Relaxed structures: Pm-3m NdZn(111) on Fm-3m Cu(111)

1 cell of NdZn(111) on 4 of Cu(111), with [1-10] along [10-1]; the film is strained by −2.3% and −2.3% in the plane and +2.4% along its normal. The learned potential PET-MAD placed the film on the substrate, for up to three pairs of terminations. DFT then relaxed up to 6 Å on each side of the interface, with the rest of the substrate held and the rest of the film rigid, and the same atoms of each slab alone.

The interface (24 Cu, 6 Nd and 6 Zn atoms), relaxed in r2SCAN+rVV10:
36
Lattice="5.0479 0 0 -2.5239 4.3716 0 0 0 38.4" pbc="T T F"
Cu 1.262 0.724 7.183
Cu 3.787 0.724 7.183
Cu 0.001 2.909 7.183
Cu 2.525 2.909 7.183
Cu 0 1.452 9.211
Cu 2.524 1.452 9.211
Cu -1.262 3.638 9.211
Cu 1.262 3.638 9.211
Cu 0.005 0.002 11.243
Cu 2.529 0.002 11.243
Cu -1.257 2.188 11.243
Cu 1.267 2.188 11.243
Cu 1.271 0.724 13.291
Cu 3.804 0.724 13.288
Cu 0.012 2.913 13.308
Cu 2.537 2.918 13.291
Cu 2.547 1.45 15.299
Cu 0.025 1.431 15.359
Cu -1.255 3.645 15.371
Cu 1.302 3.644 15.359
Cu 1.298 2.172 17.345
Cu -1.226 2.17 17.356
Cu 0.039 4.359 17.355
Cu -2.483 4.355 17.66
Zn 2.541 1.454 19.346
Nd 0.027 2.906 20.006
Zn -2.489 4.359 21.145
Nd 2.561 1.443 22.381
Zn 0.044 2.896 23.393
Nd -2.483 4.355 24.433
Zn 2.565 1.44 25.512
Nd 0.04 2.894 26.614
Zn -2.486 4.351 27.859
Nd 2.554 1.429 28.854
Zn 0.029 2.882 29.977
Nd -2.498 4.337 31.036

The strained slab of Pm-3m NdZn(111) alone (6 Nd and 6 Zn atoms), relaxed in r2SCAN+rVV10:
12
Lattice="5.0479 0 0 -2.5239 4.3716 0 0 0 25.6" pbc="T T F"
Zn 2.533 1.461 7.054
Nd 0 2.924 7.799
Zn -0.002 0.01 8.754
Nd 2.543 1.455 9.998
Zn 0.017 2.913 10.988
Nd -2.507 4.371 12.052
Zn 2.541 1.456 13.131
Nd 0.016 2.91 14.233
Zn -2.51 4.367 15.477
Nd 2.53 1.445 16.473
Zn 0.005 2.897 17.596
Nd 2.526 4.352 18.655

The interface (24 Cu, 6 Nd and 6 Zn atoms), relaxed in r2SCAN+rVV10:
36
Lattice="5.0479 0 0 -2.5239 4.3716 0 0 0 38.4" pbc="T T F"
Cu 1.262 0.724 7.074
Cu 3.787 0.724 7.074
Cu 0.001 2.909 7.074
Cu 2.525 2.909 7.074
Cu 0 1.452 9.101
Cu 2.524 1.452 9.101
Cu -1.262 3.638 9.101
Cu 1.262 3.638 9.101
Cu 0.005 0.002 11.134
Cu 2.529 0.002 11.134
Cu -1.257 2.188 11.134
Cu 1.267 2.188 11.134
Cu 0.02 2.91 13.142
Cu 1.287 0.73 13.202
Cu 3.794 0.731 13.205
Cu 2.542 2.902 13.203
Cu 0.037 1.496 15.205
Cu -1.177 3.603 15.198
Cu 1.254 3.605 15.207
Cu 2.561 1.445 15.398
Cu -2.474 4.356 16.954
Cu -1.197 2.18 17.512
Cu 1.301 2.177 17.543
Cu 0.05 4.339 17.515
Nd -2.48 4.363 19.493
Zn 2.57 1.448 19.706
Nd 0.06 2.9 21.231
Zn 0.031 0.002 22.526
Nd 2.565 1.454 23.35
Zn 0.042 2.911 24.44
Nd -2.482 4.368 25.519
Zn 2.566 1.453 26.773
Nd 0.038 2.906 27.711
Zn -2.49 4.353 29.09
Nd 2.559 1.438 30.263
Zn 0.034 2.898 30.643

The strained slab of Pm-3m NdZn(111) alone (6 Nd and 6 Zn atoms), relaxed in r2SCAN+rVV10:
12
Lattice="5.0479 0 0 -2.5239 4.3716 0 0 0 25.6" pbc="T T F"
Nd 0.02 0.035 7.208
Zn 2.548 1.489 8.255
Nd 0.042 2.936 9.368
Zn 0.053 0.015 10.299
Nd 2.569 1.477 11.534
Zn 0.038 2.937 12.438
Nd 0.038 0.023 13.517
Zn 2.562 1.48 14.77
Nd 0.035 2.933 15.709
Zn 0.03 0.008 17.088
Nd 2.555 1.465 18.261
Zn 0.03 2.924 18.641
